Relaxed structures: I4/mmm Pt2Si(112) on Fd-3m ZnAl2S4(110)

3 cells of Pt2Si(112) on 1 of ZnAl2S4(110), with [1-31] along [1-10]; the film is strained by +3.5% and +0.0% in the plane and −1.7% along its normal. The learned potential PET-MAD placed the film on the substrate, for up to three pairs of terminations. DFT then relaxed up to 6 Å on each side of the interface, with the rest of the substrate held and the rest of the film rigid, and the same atoms of each slab alone.

The interface (24 Al, 36 Pt, 48 S, 18 Si and 12 Zn atoms), relaxed in r2SCAN+rVV10:
138
Lattice="7.0583 0 0 0 9.9819 0 0 0 46.08" pbc="T T F"
S 7.057 0.901 6.558
S 7.054 6.536 7.04
Al 7.054 8.889 7.346
Zn 7.057 2.343 8.369
S 1.841 3.848 8.546
S 5.213 3.845 8.545
Al 1.514 6.059 8.845
Al 5.539 6.056 8.843
S 1.697 8.528 8.828
S 5.356 8.527 8.826
Zn 3.528 9.706 9.205
Al 3.527 3.751 10.169
S 3.527 6.124 10.181
S 0 1.146 10.553
S 3.529 1.405 10.59
S 7.056 6.344 10.554
Al 0 8.763 10.59
Al 1.746 1.295 12.223
Al 5.314 1.297 12.223
S 1.934 3.66 12.182
S 5.12 3.66 12.182
Zn 3.529 7.4 12.169
S 1.674 8.834 12.263
S 5.381 8.836 12.262
Zn 7.057 4.832 12.353
S 0 1.156 13.855
S 3.529 1.339 13.855
Al 3.529 3.743 13.984
Al 0 8.734 13.984
S 3.529 6.147 14.114
S 0 6.33 14.114
Zn 3.529 0 15.749
Zn 0 2.495 15.749
S 1.894 3.835 15.749
S 5.164 3.835 15.749
Al 1.765 6.239 15.749
Al 5.294 6.239 15.749
S 1.635 8.642 15.749
S 5.423 8.642 15.749
S 3.529 6.147 17.384
S 0 6.33 17.384
Al 3.529 3.743 17.514
Al 0 8.734 17.514
S 0 1.156 17.643
S 3.529 1.339 17.643
Al 1.765 1.248 19.278
Al 5.294 1.248 19.278
S 1.894 3.651 19.278
S 5.164 3.651 19.278
Zn 0 4.991 19.278
Zn 3.529 7.486 19.278
S 1.635 8.826 19.278
S 5.423 8.826 19.278
S 0 1.156 20.913
S 3.529 1.339 20.913
Al 3.529 3.743 21.043
Al 0 8.734 21.043
S 3.529 6.147 21.173
S 0 6.33 21.173
Zn 3.525 9.841 22.671
Zn 7.045 2.521 22.792
S 1.877 3.846 22.784
S 5.159 3.849 22.793
Al 1.736 6.24 22.83
Al 5.314 6.244 22.836
S 1.596 8.627 22.837
S 5.454 8.628 22.822
S 3.516 6.172 24.412
S 3.49 1.354 24.475
Al 3.505 3.776 24.529
S 7.054 6.28 24.587
S 7.027 1.168 24.692
Al 7.052 8.651 24.705
Zn 3.48 7.843 26.027
Al 5.129 1.138 26.068
Al 1.846 1.185 26.07
S 1.82 3.572 26.287
S 5.174 3.567 26.264
S 5.454 8.882 26.377
S 1.548 8.934 26.461
Zn 6.958 5.117 26.916
S 3.55 1.086 27.832
Al 3.504 3.954 27.842
S 3.482 6.257 27.815
Pt 6.753 5.479 29.455
Si 1.926 6.286 29.496
Pt 4.341 2.451 29.621
Pt 4.606 7.304 29.601
Si 4.307 9.704 29.63
Si 6.704 3.064 29.665
Pt 6.467 0.694 29.812
Pt 1.9 3.879 29.788
Pt 2.178 8.608 29.93
Si 0.796 9.674 31.549
Pt 3.168 0.587 31.629
Pt 5.479 3.903 31.624
Pt 3.132 5.592 31.626
Si 5.487 6.336 31.565
Pt 0.813 2.175 31.715
Si 3.136 3.073 31.656
Pt 0.719 7.114 31.653
Pt 5.531 8.826 31.664
Pt 6.642 0.505 33.605
Pt 4.314 2.2 33.614
Si 6.652 3.015 33.61
Pt 1.944 3.874 33.634
Pt 6.64 5.499 33.608
Si 1.943 6.365 33.6
Pt 4.298 7.191 33.605
Pt 1.943 8.856 33.586
Si 4.297 9.677 33.596
Pt 3.113 0.522 35.585
Pt 0.77 2.179 35.585
Si 3.116 3.011 35.589
Pt 5.466 3.849 35.585
Pt 3.123 5.507 35.585
Si 5.469 6.338 35.589
Pt 0.761 7.177 35.585
Pt 5.475 8.834 35.585
Si 0.763 9.665 35.589
Pt 6.638 0.538 37.531
Pt 4.316 2.179 37.532
Pt 1.933 3.866 37.531
Pt 6.669 5.507 37.532
Pt 4.285 7.193 37.531
Pt 1.963 8.834 37.532
Si 6.653 3.02 37.623
Si 1.947 6.348 37.623
Si 4.3 9.675 37.623
Pt 3.071 0.567 39.448
Pt 0.836 2.152 39.444
Pt 5.424 3.894 39.448
Pt 3.189 5.479 39.444
Pt 0.719 7.222 39.448
Pt 5.542 8.806 39.444
Si 3.128 3.025 39.564
Si 5.481 6.352 39.564
Si 0.775 9.68 39.564

The strained slab of I4/mmm Pt2Si(112) alone (36 Pt and 18 Si atoms), relaxed in r2SCAN+rVV10:
54
Lattice="7.0583 0 0 0 9.9819 0 0 0 23.04" pbc="T T F"
Si 6.629 3.01 6.511
Si 1.924 6.338 6.511
Si 4.277 9.665 6.511
Pt 6.549 0.574 6.673
Pt 4.356 2.119 6.673
Pt 1.844 3.901 6.673
Pt 6.709 5.447 6.673
Pt 4.196 7.228 6.673
Pt 2.004 8.774 6.673
Si 3.1 3.011 8.487
Si 5.453 6.338 8.487
Si 0.747 9.665 8.487
Pt 3.079 0.522 8.576
Pt 0.769 2.172 8.576
Pt 5.432 3.849 8.576
Pt 3.122 5.499 8.576
Pt 0.726 7.176 8.576
Pt 5.474 8.826 8.576
Pt 6.627 0.515 10.529
Pt 4.279 2.18 10.528
Si 6.63 3.011 10.51
Pt 1.921 3.842 10.529
Pt 6.632 5.507 10.528
Si 1.924 6.338 10.51
Pt 4.274 7.169 10.529
Pt 1.927 8.835 10.528
Si 4.277 9.666 10.51
Pt 3.096 0.519 12.503
Pt 0.752 2.176 12.504
Si 3.099 3.008 12.507
Pt 5.449 3.846 12.503
Pt 3.105 5.504 12.504
Si 5.452 6.335 12.507
Pt 0.743 7.173 12.503
Pt 5.458 8.831 12.504
Si 0.746 9.662 12.507
Pt 6.621 0.535 14.449
Pt 1.915 3.862 14.449
Pt 4.268 7.19 14.449
Pt 4.298 2.176 14.45
Si 6.635 3.017 14.542
Pt 6.651 5.504 14.45
Si 1.93 6.345 14.542
Pt 1.946 8.831 14.45
Si 4.282 9.672 14.542
Pt 3.054 0.564 16.367
Pt 0.819 2.149 16.363
Pt 5.407 3.891 16.367
Pt 3.171 5.476 16.363
Pt 0.701 7.218 16.367
Pt 5.524 8.803 16.363
Si 3.11 3.022 16.483
Si 5.463 6.349 16.483
Si 0.758 9.676 16.483
